Relaxed structures from a DFT study of interstitial H in amorphous In-Zn oxide (In:Zn = 2:1)

They can include metastable forms and reference structures, such as a clean host or a free molecule. Learned potentials proposed many of the starting structures, and made any amorphous part.

A periodic cell (HIn48O96Zn24, charge +1), relaxed in r2SCAN:
169
Lattice="13.0828 0 0 0 13.0828 0 0 0 13.0828" pbc="T T T"
Zn 9.677 3.816 0.097
O 10.514 2.004 0.286
O 0.38 2.854 0.605
O 0.165 7.814 0.584
O 6.203 8.125 0.558
O 3.5 8.592 0.597
O 4.641 11.344 0.63
O 5.547 1.147 0.704
O 7.962 3.274 0.849
O 11.111 4.968 0.824
O 3.104 3.207 0.916
O 8.556 0.163 0.995
O 10.528 7.913 1.039
O 8.274 9.705 1.005
In 6.261 10.189 1.026
O 0.437 11.016 0.976
O 10.752 10.861 1.15
O 2.356 0.161 1.18
O 5.254 5.661 1.283
O 8.285 6.277 1.438
Zn 4.265 13.024 1.563
Zn 1.804 1.902 1.677
O 1.27 5.283 1.751
In 7.235 1.559 1.875
In 7.034 4.72 2.03
In 3.395 5.012 2.029
Zn 10.209 1.42 2.125
In 12.664 3.976 2.209
H 2.994 9.562 2.221
Zn 1.872 11.727 2.216
Zn 0.424 7.037 2.319
In 10.174 6.187 2.384
In 9.823 9.414 2.436
In 5.436 7.559 2.495
In 12.102 11.541 2.481
O 2.741 10.183 2.941
O 11.079 2.957 2.969
O 6.441 3.026 3.234
O 3.616 6.844 3.181
O 5.91 9.583 3.162
O 11.172 0.122 3.308
O 12.111 5.808 3.315
O 0.986 2.294 3.447
O 4.794 12.71 3.407
O 8.771 10.825 3.606
O 8.572 1.211 3.663
O 6.375 6.06 3.744
O 9.06 4.909 3.772
O 9.534 7.807 3.848
O 11.576 9.867 3.784
O 0.62 11.962 3.767
O 3.663 4.034 3.852
O 0.787 7.914 4.005
In 4.38 10.799 4.214
In 12.932 0.807 4.442
Zn 0.414 9.864 4.366
In 9.467 12.556 4.477
Zn 2.271 3.085 4.737
In 8.133 6.518 4.738
In 10.38 3.64 4.769
Zn 4.36 0.701 4.88
In 2.658 7.422 4.881
In 7.315 2.335 4.987
In 5.036 5.003 4.969
In 7.476 10.066 4.988
In 12.918 6.169 5.232
Zn 10.647 8.856 5.21
O 3.619 9.158 5.369
O 11.658 2.1 5.576
O 6.961 8.069 5.696
O 1.246 4.413 5.765
O 3.342 12.013 5.772
O 5.997 1.073 6.004
O 3.375 1.973 6.009
O 5.743 10.58 6.061
O 8.035 12.091 6.05
O 8.994 2.792 6.23
O 6.306 3.911 6.203
O 11.569 4.773 6.156
O 10.818 12.376 6.224
O 4.083 6.368 6.257
O 11.639 7.604 6.307
O 0.534 10.273 6.29
O 0.576 0.545 6.437
O 9.18 9.537 6.372
O 1.343 7.015 6.522
O 8.694 6.041 6.686
In 5.173 8.416 6.756
In 12.928 3.217 6.893
In 2.589 10.31 6.874
Zn 12.667 11.955 6.965
In 2.523 0.348 7.144
In 10.332 1.273 7.065
Zn 0.054 8.484 7.163
In 6.167 12.352 7.159
In 5.136 2.46 7.523
In 2.408 5.417 7.528
In 8.269 8.018 7.506
In 9.33 11.356 7.59
In 7.962 4.248 7.681
In 10.82 6.069 7.681
O 3.647 8.928 8.001
O 4.581 0.362 8.195
O 11.728 2.133 8.354
O 1.081 3.886 8.456
O 3.913 3.965 8.487
O 6.503 8.416 8.543
O 2.386 11.599 8.508
O 9.489 0.176 8.56
O 6.95 2.63 8.622
O 9.876 4.43 8.686
O 0.71 8.962 8.831
O 12.498 6.107 8.905
O 9.593 7.285 8.903
O 7.221 11.628 8.916
O 12.595 12.152 8.956
O 10.156 10.259 9.114
O 1.991 1.08 9.159
Zn 2.501 2.895 9.361
O 2.56 6.375 9.46
O 7.34 5.272 9.582
In 13.022 1.075 9.675
Zn 8.152 0.086 9.919
Zn 10.612 3.086 9.869
Zn 12.989 4.539 9.925
In 3.657 8.271 9.899
In 1.011 10.686 9.878
Zn 6.76 7.047 10.035
In 3.513 12.741 9.958
In 0.592 7.346 10.156
Zn 9.184 5.484 10.295
In 6.691 10.145 10.341
In 10.028 8.554 10.45
In 11.081 11.609 10.456
In 7.135 3.249 10.634
In 3.926 5.104 10.629
O 4.639 10.065 10.645
O 12.331 2.929 10.751
O 5.001 6.943 10.864
O 7.779 8.469 11.03
O 2.679 3.416 11.213
O 9.206 3.562 11.207
O 11.992 8.094 11.235
O 2.055 8.722 11.21
O 4.544 0.698 11.331
O 7.416 1.24 11.286
O 9.599 12.716 11.345
O 12.756 10.8 11.43
O 2.302 11.67 11.367
O 5.411 3.883 11.538
O 12.773 0.401 11.62
O 0.255 5.608 11.589
O 9.671 6.649 11.731
O 10.179 10.033 11.874
O 6.999 11.303 12.161
Zn 6.12 13.05 12.219
Zn 9.05 1.241 12.388
In 3.441 10.234 12.399
Zn 12.205 1.999 12.505
In 4.286 2.406 12.482
Zn 0.767 12.221 12.549
O 3.012 5.947 12.585
In 11.66 6.531 12.621
In 1.545 4.378 12.751
Zn 4.738 7.018 12.866
Zn 1.964 7.619 12.952
In 12.062 9.553 12.966
In 9.035 11.429 12.995
In 8.336 7.774 13.067

A periodic cell (HIn48O96Zn24, charge +1), relaxed in HSE06:
169
Lattice="13.0828 0 0 0 13.0828 0 0 0 13.0828" pbc="T T T"
Zn 9.67 3.817 0.087
O 10.513 2.003 0.297
O 0.384 2.896 0.617
O 0.152 7.843 0.591
O 6.206 8.105 0.588
O 3.496 8.615 0.563
O 4.691 11.339 0.601
O 5.546 1.157 0.705
O 11.105 4.985 0.828
O 3.111 3.221 0.912
O 7.964 3.272 0.86
O 8.514 0.136 0.96
O 8.271 9.697 0.988
In 6.267 10.163 1.041
O 0.404 11.04 0.979
O 10.497 7.895 1.054
O 2.365 0.156 1.197
O 10.738 10.843 1.15
O 5.24 5.649 1.304
O 8.278 6.249 1.436
Zn 4.279 13.004 1.56
Zn 1.804 1.908 1.673
O 1.283 5.297 1.766
In 7.245 1.554 1.859
In 7.017 4.707 2.022
In 3.394 5.007 2.06
Zn 10.237 1.458 2.153
In 12.653 4.018 2.191
H 3.041 9.589 2.183
Zn 1.845 11.723 2.228
Zn 0.426 7.058 2.325
In 10.162 6.186 2.391
In 9.808 9.408 2.43
In 5.447 7.54 2.516
In 12.074 11.534 2.484
O 2.79 10.2 2.905
O 11.115 2.983 2.997
O 6.475 3.01 3.227
O 3.628 6.848 3.197
O 5.909 9.562 3.158
O 11.171 0.119 3.316
O 12.116 5.829 3.316
O 4.794 12.684 3.41
O 1.014 2.252 3.462
O 8.766 10.807 3.618
O 8.573 1.19 3.651
O 9.097 4.928 3.8
O 6.386 6.046 3.753
O 9.511 7.809 3.842
O 11.559 9.859 3.78
O 0.588 11.941 3.765
O 3.677 4.049 3.877
O 0.801 7.92 4.019
In 4.39 10.786 4.213
In 12.938 0.802 4.445
Zn 0.384 9.867 4.386
In 9.455 12.544 4.468
Zn 2.277 3.083 4.745
In 8.134 6.517 4.743
In 10.397 3.649 4.787
Zn 4.381 0.675 4.89
In 2.667 7.434 4.888
In 7.324 2.325 4.981
In 5.043 5.018 4.989
In 7.481 10.06 5.006
In 12.921 6.172 5.232
Zn 10.63 8.836 5.206
O 3.619 9.166 5.377
O 11.682 2.11 5.588
O 6.955 8.07 5.694
O 1.238 4.402 5.775
O 3.357 12.007 5.786
O 6.017 1.067 6.01
O 3.385 1.954 6.006
O 8.031 12.068 6.042
O 5.747 10.58 6.06
O 9.003 2.779 6.21
O 6.31 3.903 6.19
O 11.572 4.789 6.165
O 10.805 12.377 6.216
O 4.085 6.377 6.256
O 11.646 7.597 6.305
O 0.557 10.262 6.305
O 0.586 0.496 6.414
O 9.172 9.526 6.383
O 1.349 6.994 6.513
O 8.678 6.045 6.688
In 5.173 8.428 6.76
In 12.912 3.247 6.909
In 2.607 10.326 6.882
Zn 12.67 11.947 6.975
In 2.521 0.348 7.129
In 10.347 1.268 7.052
Zn 0.076 8.473 7.16
In 6.169 12.346 7.162
In 5.134 2.456 7.508
In 2.409 5.411 7.528
In 8.263 8.011 7.506
In 9.327 11.359 7.577
In 7.957 4.253 7.677
In 10.82 6.08 7.691
O 3.645 8.932 8.003
O 4.578 0.366 8.191
O 11.734 2.117 8.345
O 9.452 0.183 8.513
O 1.06 3.91 8.46
O 3.897 3.953 8.453
O 6.504 8.397 8.527
O 2.378 11.61 8.514
O 6.932 2.658 8.608
O 9.869 4.435 8.666
O 12.468 6.117 8.939
O 9.594 7.298 8.897
O 0.659 8.972 8.851
O 7.202 11.617 8.914
O 12.579 12.157 8.972
O 1.969 1.101 9.133
O 10.113 10.258 9.113
Zn 2.483 2.917 9.358
O 2.557 6.363 9.452
O 7.341 5.272 9.577
In 13.01 1.076 9.686
Zn 8.166 0.061 9.919
Zn 10.591 3.091 9.851
In 3.647 8.245 9.89
In 1.018 10.683 9.884
In 3.474 12.801 9.948
Zn 12.992 4.551 9.953
Zn 6.742 7.045 10.032
In 0.571 7.356 10.161
Zn 9.173 5.484 10.294
In 6.702 10.137 10.344
In 11.072 11.566 10.437
In 10.015 8.543 10.46
In 7.129 3.242 10.616
In 3.912 5.105 10.642
O 12.294 2.936 10.74
O 4.673 9.979 10.653
O 4.988 6.923 10.861
O 7.779 8.46 11.036
O 2.67 3.435 11.215
O 9.186 3.572 11.198
O 2.045 8.709 11.179
O 4.518 0.696 11.345
O 7.426 1.241 11.266
O 11.98 8.107 11.251
O 9.633 12.71 11.332
O 12.76 10.832 11.426
O 2.334 11.648 11.35
O 5.4 3.86 11.51
O 12.896 0.468 11.643
O 0.249 5.625 11.615
O 9.672 6.654 11.734
O 10.189 10.034 11.865
O 7.017 11.305 12.128
Zn 6.127 13.058 12.217
Zn 9.053 1.219 12.395
In 3.493 10.239 12.371
Zn 12.213 2.026 12.509
In 4.286 2.41 12.486
O 3.003 5.961 12.575
In 11.653 6.556 12.639
Zn 0.814 12.233 12.556
In 1.559 4.401 12.766
Zn 4.724 7.027 12.874
Zn 1.954 7.645 12.933
In 12.071 9.583 12.954
In 9.03 11.416 12.975
In 8.335 7.754 13.079

A periodic cell (HIn48O96Zn24, charge -1), relaxed in r2SCAN:
169
Lattice="13.0828 0 0 0 13.0828 0 0 0 13.0828" pbc="T T T"
In 8.353 7.746 0.081
Zn 9.698 3.741 0.206
O 5.033 11.406 0.245
O 6.09 8.001 0.438
O 10.507 1.943 0.464
O 0.314 3.032 0.617
O 0.086 7.842 0.593
O 5.468 1.179 0.656
O 3.245 8.848 0.79
O 3.024 3.229 0.883
O 0.578 10.97 0.874
O 8.114 12.967 0.89
O 11.009 5.037 0.968
O 8.195 9.715 1.007
O 2.376 0.141 1.097
H 12.729 0.649 1.14
O 8.125 2.975 1.242
O 10.348 7.898 1.225
In 6.149 10.008 1.203
O 10.814 10.873 1.193
O 5.375 5.331 1.279
Zn 4.257 12.872 1.449
Zn 1.697 1.878 1.575
O 8.02 6.306 1.671
In 12.165 12.229 1.867
In 3.341 5.121 2.013
O 1.193 5.407 1.954
In 6.997 1.171 2.11
In 7.057 4.403 2.217
In 12.654 4.103 2.263
Zn 1.832 11.711 2.261
Zn 10.1 1.672 2.37
Zn 0.324 7.182 2.424
In 5.854 7.174 2.403
In 10.033 6.244 2.528
In 9.842 9.555 2.53
O 3.497 10.886 2.656
In 2.984 8.844 2.958
O 3.858 6.96 3.066
O 6.035 9.204 3.135
O 5.183 0.058 3.231
O 11.16 3.088 3.155
O 11.07 0.175 3.366
O 0.936 2.248 3.394
O 6.264 2.756 3.519
O 12.044 6.043 3.454
O 0.99 8.629 3.478
O 8.571 10.881 3.64
O 0.43 12.008 3.594
O 8.582 1.125 3.65
O 3.615 3.913 3.707
O 9.055 4.852 3.886
O 6.338 5.704 3.87
O 9.139 7.893 4.005
O 11.231 9.908 4.079
Zn 0.049 10.139 4.297
In 4.57 11.355 4.338
In 12.847 0.819 4.428
Zn 4.707 1.532 4.401
In 9.571 12.415 4.553
Zn 2.159 3.087 4.655
In 7.395 9.633 4.781
In 7.994 6.353 4.896
In 10.41 3.653 4.967
In 4.944 4.655 5.029
O 3.634 9.338 5.005
In 7.524 2.181 5.152
In 12.932 6.082 5.345
Zn 10.456 8.757 5.382
O 11.522 1.963 5.671
O 6.077 10.975 5.69
O 3.178 12.023 5.701
O 1.139 4.284 5.792
O 6.665 7.867 5.809
O 3.481 2.122 5.857
O 5.975 1.118 5.966
In 4.571 7.881 6.134
O 6.396 3.849 6.282
O 11.579 4.73 6.324
O 0.501 10.316 6.259
O 10.915 12.206 6.338
O 8.432 12.905 6.345
O 0.64 0.712 6.408
O 9.05 2.82 6.418
O 4.054 5.915 6.391
O 11.577 7.578 6.388
O 8.887 9.516 6.438
O 1.256 7.03 6.476
In 2.581 10.262 6.713
O 8.646 6.032 6.806
In 2.654 0.442 6.987
In 12.893 3.006 6.954
Zn 12.757 11.998 6.985
Zn 0.091 8.509 7.113
In 6.367 12.482 7.094
In 10.19 1.053 7.196
In 2.241 5.417 7.442
In 5.213 2.422 7.562
In 8.016 7.97 7.605
In 9.311 11.264 7.647
O 3.686 8.808 7.739
In 7.971 4.231 7.799
In 10.794 6.103 7.791
O 4.64 0.362 8.122
O 11.628 2.031 8.431
O 2.47 11.548 8.414
O 3.925 3.815 8.498
O 1.003 3.855 8.491
O 7.318 11.451 8.649
O 7.009 2.563 8.687
O 9.872 4.445 8.817
O 6.429 8.359 8.816
O 0.75 8.965 8.827
O 9.724 12.985 8.921
O 2.013 1.063 9.031
O 12.472 6.117 9.011
O 9.473 7.274 8.961
O 12.682 12.2 8.956
O 10.248 10.135 9.106
Zn 2.43 2.865 9.377
O 2.61 6.321 9.37
In 13.051 1.095 9.72
O 7.311 5.208 9.692
In 3.748 8.202 9.709
In 1.047 10.743 9.798
In 3.537 12.769 9.857
Zn 10.564 3.045 9.953
Zn 12.931 4.53 9.997
Zn 6.809 7 10.223
In 0.636 7.364 10.171
In 6.722 10.03 10.179
Zn 8.276 12.885 10.223
In 4.099 4.956 10.31
Zn 9.169 5.463 10.414
In 11.061 11.614 10.36
In 10.044 8.509 10.496
O 4.685 9.903 10.589
In 7.17 3.15 10.705
O 12.254 2.932 10.839
O 4.961 6.788 10.854
O 4.572 0.736 11.24
O 2.718 3.53 11.169
O 7.831 8.422 11.167
O 2.192 8.578 11.196
O 12.023 8.098 11.261
O 2.43 11.608 11.274
O 7.513 1.212 11.361
O 9.19 3.599 11.359
O 12.795 10.939 11.369
O 7.349 11.528 11.493
O 5.438 3.859 11.556
O 0.284 5.641 11.64
O 0.24 0.658 11.687
O 9.944 12.783 11.653
O 9.707 6.614 11.849
O 10.247 9.992 11.902
Zn 6.14 12.999 12.232
In 3.53 10.174 12.32
In 4.25 2.399 12.481
Zn 12.209 1.903 12.622
Zn 1.062 12.298 12.562
Zn 8.983 1.16 12.652
In 1.587 4.412 12.745
In 11.681 6.557 12.709
Zn 4.884 6.573 12.81
In 12.18 9.659 12.914
O 3.004 6.012 13.011
Zn 1.947 7.667 13.002
In 9.028 11.337 12.95

A periodic cell (HIn48O96Zn24, charge -1), relaxed in r2SCAN:
169
Lattice="13.0828 0 0 0 13.0828 0 0 0 13.0828" pbc="T T T"
In 8.485 7.873 0.059
Zn 9.7 3.714 0.181
O 4.981 11.426 0.241
O 10.481 1.903 0.45
O 6.066 8.062 0.439
O 0.32 2.978 0.549
O 0.079 7.805 0.536
O 5.456 1.202 0.661
O 3.183 8.882 0.745
O 0.514 10.963 0.84
O 3.035 3.24 0.852
O 11.04 5.005 0.913
O 8.049 12.942 0.89
O 2.358 0.153 1.059
H 12.739 0.627 1.079
O 8.138 9.725 1.139
O 8.134 2.99 1.25
O 5.387 5.367 1.247
In 6.095 10.043 1.225
O 10.776 10.901 1.227
O 10.409 7.903 1.36
Zn 4.233 12.898 1.443
Zn 1.724 1.885 1.556
O 8.04 6.354 1.643
O 1.192 5.383 1.861
In 12.138 12.251 1.864
In 3.357 5.149 1.969
In 6.983 1.176 2.12
In 12.68 4.059 2.225
In 7.057 4.441 2.174
Zn 1.812 11.711 2.185
Zn 10.076 1.681 2.368
Zn 0.297 7.159 2.368
In 5.885 7.215 2.386
In 10.054 6.184 2.477
In 9.832 9.574 2.595
O 3.467 10.893 2.642
In 2.953 8.85 2.916
O 3.867 6.99 3.011
O 11.127 3.122 3.107
O 5.197 0.038 3.219
O 5.982 9.257 3.173
O 11.078 0.206 3.377
O 0.925 2.284 3.358
O 12.068 6.003 3.42
O 0.954 8.618 3.425
O 6.256 2.787 3.52
O 0.436 12.02 3.559
O 8.579 1.136 3.657
O 3.6 3.957 3.667
O 8.567 10.931 3.684
O 6.35 5.728 3.848
O 9.078 4.901 3.892
O 9.042 8.021 4.096
O 11.219 9.972 4.138
Zn 0.05 10.144 4.263
In 4.595 11.303 4.311
In 12.877 0.826 4.413
Zn 4.723 1.469 4.423
Zn 2.179 3.102 4.622
In 9.596 12.431 4.586
In 7.418 9.633 4.798
In 10.436 3.678 4.943
In 7.994 6.384 4.897
In 4.977 4.615 4.981
O 3.607 9.333 4.971
In 7.538 2.224 5.14
In 12.947 6.103 5.307
Zn 10.432 8.817 5.438
O 11.554 1.986 5.641
O 6.083 10.971 5.709
O 3.23 12.032 5.688
O 3.5 2.13 5.827
O 1.156 4.307 5.751
O 6.651 7.876 5.832
O 6.012 1.129 5.965
In 4.547 7.856 6.07
O 0.532 10.338 6.215
O 6.429 3.865 6.272
O 11.594 4.76 6.301
O 4.065 5.886 6.335
O 0.684 0.729 6.387
O 9.082 2.85 6.399
O 1.292 7.05 6.41
O 11.595 7.601 6.352
O 10.938 12.239 6.372
O 8.463 12.92 6.39
O 8.89 9.571 6.531
In 2.608 10.274 6.69
O 8.654 6.059 6.809
In 12.917 3.049 6.906
Zn 12.799 12.013 6.941
In 2.696 0.444 6.978
Zn 0.126 8.524 7.042
In 6.396 12.484 7.092
In 10.207 1.098 7.191
In 2.261 5.438 7.401
In 5.267 2.429 7.564
In 7.98 7.984 7.619
O 3.688 8.79 7.691
In 9.349 11.312 7.719
In 8.01 4.254 7.795
In 10.815 6.142 7.774
O 4.668 0.367 8.115
O 11.661 2.091 8.392
O 1.076 3.824 8.444
O 2.495 11.532 8.406
O 4.003 3.829 8.497
O 7.072 2.567 8.667
O 7.343 11.514 8.713
O 9.913 4.493 8.822
O 6.386 8.37 8.831
O 0.75 8.967 8.766
O 12.555 6.098 8.912
O 9.519 7.364 8.917
O 12.771 12.242 8.902
O 9.77 0.011 8.969
O 2.075 1.057 9.05
Zn 2.526 2.864 9.332
O 2.636 6.328 9.332
O 10.244 10.318 9.302
In 0.046 1.173 9.632
O 7.345 5.215 9.688
In 3.786 8.232 9.666
In 1.03 10.715 9.773
In 3.586 12.697 9.848
Zn 10.626 3.072 9.934
Zn 13.011 4.534 9.931
In 0.661 7.369 10.109
Zn 6.818 6.991 10.233
In 6.702 10.025 10.199
Zn 8.245 12.828 10.23
In 4.109 4.978 10.319
Zn 9.188 5.466 10.429
In 11.193 11.906 10.35
In 10.088 8.57 10.468
O 4.629 10.024 10.526
In 7.204 3.131 10.689
O 12.354 2.937 10.799
O 4.96 6.82 10.842
O 2.733 3.519 11.145
O 7.806 8.408 11.146
O 2.204 8.605 11.133
O 4.57 0.696 11.243
O 12.037 8.05 11.191
O 9.235 3.569 11.326
O 12.693 10.786 11.323
O 2.331 11.648 11.265
O 7.511 1.19 11.356
O 12.826 0.403 11.522
O 5.461 3.842 11.517
O 0.328 5.629 11.58
O 7.305 11.476 11.554
O 9.848 12.653 11.692
O 9.724 6.592 11.857
O 10.049 9.573 12.245
In 3.484 10.22 12.293
Zn 6.139 12.985 12.263
In 4.266 2.396 12.45
Zn 0.858 12.231 12.46
Zn 12.174 1.888 12.579
In 11.713 6.501 12.626
Zn 8.961 1.096 12.663
In 1.599 4.409 12.724
Zn 4.883 6.658 12.805
Zn 1.941 7.67 12.934
O 3.02 6.026 12.956
In 12.099 9.592 12.955
In 8.983 11.257 12.991

A periodic cell (HIn48O96Zn24, charge -1), relaxed in HSE06:
169
Lattice="13.0828 0 0 0 13.0828 0 0 0 13.0828" pbc="T T T"
In 8.355 7.751 0.079
Zn 9.686 3.75 0.19
O 5.04 11.388 0.252
O 10.507 1.958 0.443
O 6.092 7.992 0.437
O 5.478 1.188 0.641
O 0.326 3.057 0.597
O 0.059 7.86 0.58
O 3.22 8.893 0.775
O 0.552 10.994 0.844
O 3.036 3.239 0.859
O 8.117 12.973 0.863
O 11.005 5.06 0.955
O 8.192 9.724 0.988
O 2.385 0.145 1.075
H 12.729 0.656 1.165
O 8.117 3.001 1.234
O 10.32 7.9 1.232
In 6.153 9.99 1.189
O 10.808 10.888 1.182
O 5.372 5.329 1.278
Zn 4.27 12.876 1.436
Zn 1.705 1.888 1.567
O 8.017 6.301 1.661
In 12.16 12.23 1.865
In 3.339 5.133 2.012
O 1.192 5.411 1.962
In 7.017 1.19 2.077
In 12.641 4.138 2.219
In 7.04 4.41 2.2
Zn 1.829 11.712 2.227
Zn 10.136 1.685 2.36
Zn 0.318 7.202 2.413
In 5.869 7.17 2.394
In 10.025 6.254 2.522
In 9.854 9.565 2.514
O 3.48 10.883 2.682
O 3.877 6.977 3.024
In 3.01 8.848 2.962
O 11.19 3.108 3.148
O 6.064 9.194 3.114
O 5.179 0.056 3.222
O 11.078 0.18 3.372
O 0.972 2.219 3.394
O 12.042 6.063 3.444
O 6.282 2.749 3.493
O 1.026 8.635 3.454
O 8.585 1.138 3.629
O 0.426 12.008 3.571
O 3.63 3.958 3.718
O 8.613 10.871 3.656
O 9.089 4.88 3.897
O 6.354 5.708 3.865
O 9.118 7.901 4
O 11.267 9.843 4.037
Zn 0.071 10.133 4.281
In 4.567 11.369 4.334
In 12.867 0.821 4.412
Zn 4.731 1.54 4.389
In 9.56 12.442 4.54
Zn 2.171 3.103 4.645
In 7.404 9.636 4.766
In 8.002 6.362 4.891
In 10.425 3.657 4.954
In 4.949 4.701 5.037
O 3.658 9.336 5.023
In 7.527 2.193 5.128
In 12.91 6.082 5.333
Zn 10.451 8.756 5.362
O 11.546 1.977 5.658
O 6.096 10.996 5.65
O 3.218 12.019 5.73
O 3.49 2.113 5.837
O 1.13 4.291 5.778
O 6.676 7.884 5.806
O 5.999 1.129 5.964
In 4.604 7.913 6.174
O 6.393 3.856 6.261
O 11.573 4.739 6.315
O 0.529 10.314 6.25
O 10.91 12.212 6.322
O 8.439 12.905 6.326
O 0.654 0.687 6.379
O 9.055 2.818 6.382
O 4.048 5.953 6.383
O 11.568 7.577 6.386
O 8.893 9.531 6.433
O 1.232 7.022 6.45
In 2.599 10.273 6.717
O 8.634 6.045 6.8
In 12.889 3.032 6.941
In 2.66 0.458 6.964
Zn 12.761 12 6.965
Zn 0.097 8.512 7.099
In 6.368 12.483 7.068
In 10.206 1.055 7.169
In 2.228 5.447 7.416
In 5.233 2.421 7.546
In 8.047 7.984 7.591
In 9.305 11.282 7.635
In 7.979 4.244 7.779
In 10.807 6.112 7.793
O 3.686 8.821 7.761
O 4.639 0.376 8.108
O 11.642 2.032 8.399
O 2.471 11.558 8.416
O 3.954 3.794 8.485
O 1.014 3.874 8.457
O 7.304 11.464 8.626
O 7.02 2.594 8.665
O 9.875 4.459 8.794
O 6.472 8.378 8.794
O 0.731 8.975 8.825
O 9.495 7.292 8.948
O 12.675 12.202 8.943
O 9.72 13.005 8.888
O 2 1.081 9.012
O 12.479 6.123 9.008
O 10.197 10.16 9.121
O 2.625 6.307 9.34
Zn 2.433 2.885 9.35
In 13.043 1.093 9.694
O 7.321 5.221 9.673
In 3.721 8.181 9.719
In 1.044 10.753 9.776
In 3.514 12.805 9.838
Zn 10.572 3.06 9.926
Zn 12.972 4.542 9.992
Zn 6.797 7.014 10.201
In 0.608 7.385 10.167
In 6.721 10.031 10.162
Zn 8.275 12.882 10.198
In 4.119 4.941 10.268
In 11.066 11.612 10.345
Zn 9.167 5.474 10.401
In 10.027 8.521 10.496
O 4.703 9.837 10.609
In 7.184 3.156 10.678
O 12.265 2.937 10.797
O 4.954 6.763 10.836
O 2.725 3.555 11.149
O 4.542 0.731 11.244
O 7.83 8.425 11.166
O 2.175 8.552 11.177
O 7.52 1.223 11.33
O 9.19 3.607 11.335
O 12.001 8.098 11.251
O 12.789 10.916 11.329
O 2.438 11.6 11.251
O 5.446 3.838 11.514
O 7.34 11.526 11.468
O 0.287 5.653 11.644
O 9.927 12.76 11.618
O 0.181 0.632 11.653
O 9.701 6.622 11.848
O 10.25 9.989 11.906
Zn 6.147 13.014 12.211
In 3.546 10.185 12.304
In 4.264 2.409 12.468
Zn 1.075 12.317 12.541
Zn 8.997 1.147 12.624
Zn 12.22 1.934 12.597
In 1.609 4.429 12.731
In 11.675 6.572 12.696
Zn 4.877 6.57 12.8
In 12.178 9.677 12.893
In 9.018 11.334 12.928
O 2.995 6.029 13.038
Zn 1.94 7.69 13.002
